Relaxed structures: Pnma TiB(001) on P-3m1 MgAl2C2(0001)

4 cells of TiB(001) on 7 of MgAl2C2(0001), with [010] along [1-100]; the film is strained by −3.4% and −4.3% in the plane and +1.8% along its normal. The learned potential PET-MAD placed the film on the substrate, for up to three pairs of terminations. DFT then relaxed up to 6 Å on each side of the interface, with the rest of the substrate held and the rest of the film rigid, and the same atoms of each slab alone.

The strained slab of Pnma TiB(001) alone (48 B and 48 Ti atoms), relaxed in r2SCAN+rVV10:
96
Lattice="0 5.8304 0 -11.7817 -2.9152 0 0 0 25.92" pbc="T T F"
Ti -7.822 0.677 6.535
Ti -1.931 0.677 6.536
Ti -7.823 3.592 6.536
Ti -1.932 3.592 6.536
B -6.284 -0.781 6.898
B -6.284 2.134 6.898
B -0.393 2.134 6.898
B -0.393 5.05 6.898
B -11.716 -2.239 7.608
B -11.716 0.677 7.608
B -5.825 0.677 7.608
B -5.825 3.592 7.608
Ti -9.978 -0.781 7.747
Ti -4.087 -0.782 7.747
Ti -9.978 2.134 7.747
Ti -4.087 2.134 7.747
Ti -7.022 -0.781 8.986
B -8.754 0.677 9.018
B -2.863 0.677 9.018
Ti -7.022 2.134 8.986
Ti -1.132 2.134 8.986
B -8.754 3.592 9.018
B -2.863 3.592 9.018
Ti -1.132 5.049 8.986
B -9.111 -0.781 9.915
B -3.221 -0.781 9.915
B -9.111 2.134 9.915
B -3.221 2.134 9.915
Ti -10.845 -2.238 10.049
Ti -10.845 0.677 10.049
Ti -4.954 0.677 10.049
Ti -4.954 3.592 10.049
Ti -7.905 0.677 11.233
Ti -2.014 0.677 11.233
Ti -7.905 3.592 11.233
Ti -2.014 3.592 11.233
B -6.165 -0.781 11.361
B -6.165 2.134 11.361
B -0.275 2.134 11.361
B -0.275 5.05 11.361
B -11.696 -2.238 12.249
B -11.696 0.677 12.249
B -5.805 0.677 12.249
B -5.805 3.592 12.249
Ti -9.963 -0.781 12.377
Ti -4.072 -0.781 12.377
Ti -9.963 2.135 12.377
Ti -4.072 2.135 12.377
Ti -7.017 -0.781 13.547
Ti -7.017 2.134 13.547
Ti -1.126 2.134 13.547
Ti -1.126 5.05 13.547
B -8.751 0.677 13.674
B -2.86 0.677 13.674
B -8.751 3.592 13.674
B -2.86 3.593 13.674
B -9.112 -0.78 14.556
B -3.221 -0.78 14.556
B -9.112 2.135 14.556
B -3.221 2.135 14.556
Ti -10.843 -2.237 14.69
Ti -10.843 0.678 14.69
Ti -4.952 0.678 14.69
Ti -4.952 3.593 14.69
Ti -7.91 0.677 15.857
Ti -2.019 0.677 15.857
Ti -7.91 3.592 15.857
Ti -2.019 3.592 15.857
B -6.171 -0.78 15.984
B -6.171 2.135 15.984
B -0.28 2.135 15.984
B -0.28 5.051 15.984
B -11.711 -2.237 16.871
B -11.711 0.678 16.871
B -5.82 0.678 16.871
B -5.82 3.593 16.871
Ti -9.979 -0.78 16.979
Ti -4.088 -0.78 16.979
Ti -9.979 2.135 16.979
Ti -4.088 2.135 16.979
Ti -7.032 -0.781 18.171
Ti -7.032 2.134 18.171
Ti -1.141 2.134 18.171
Ti -1.141 5.049 18.171
B -8.745 0.678 18.35
B -2.854 0.678 18.35
B -8.745 3.593 18.35
B -2.854 3.593 18.35
B -9.178 -0.781 19.064
B -3.288 -0.78 19.064
B -9.178 2.135 19.064
B -3.288 2.135 19.064
Ti -10.751 -2.237 19.356
Ti -10.751 0.679 19.356
Ti -4.86 0.679 19.356
Ti -4.86 3.594 19.356
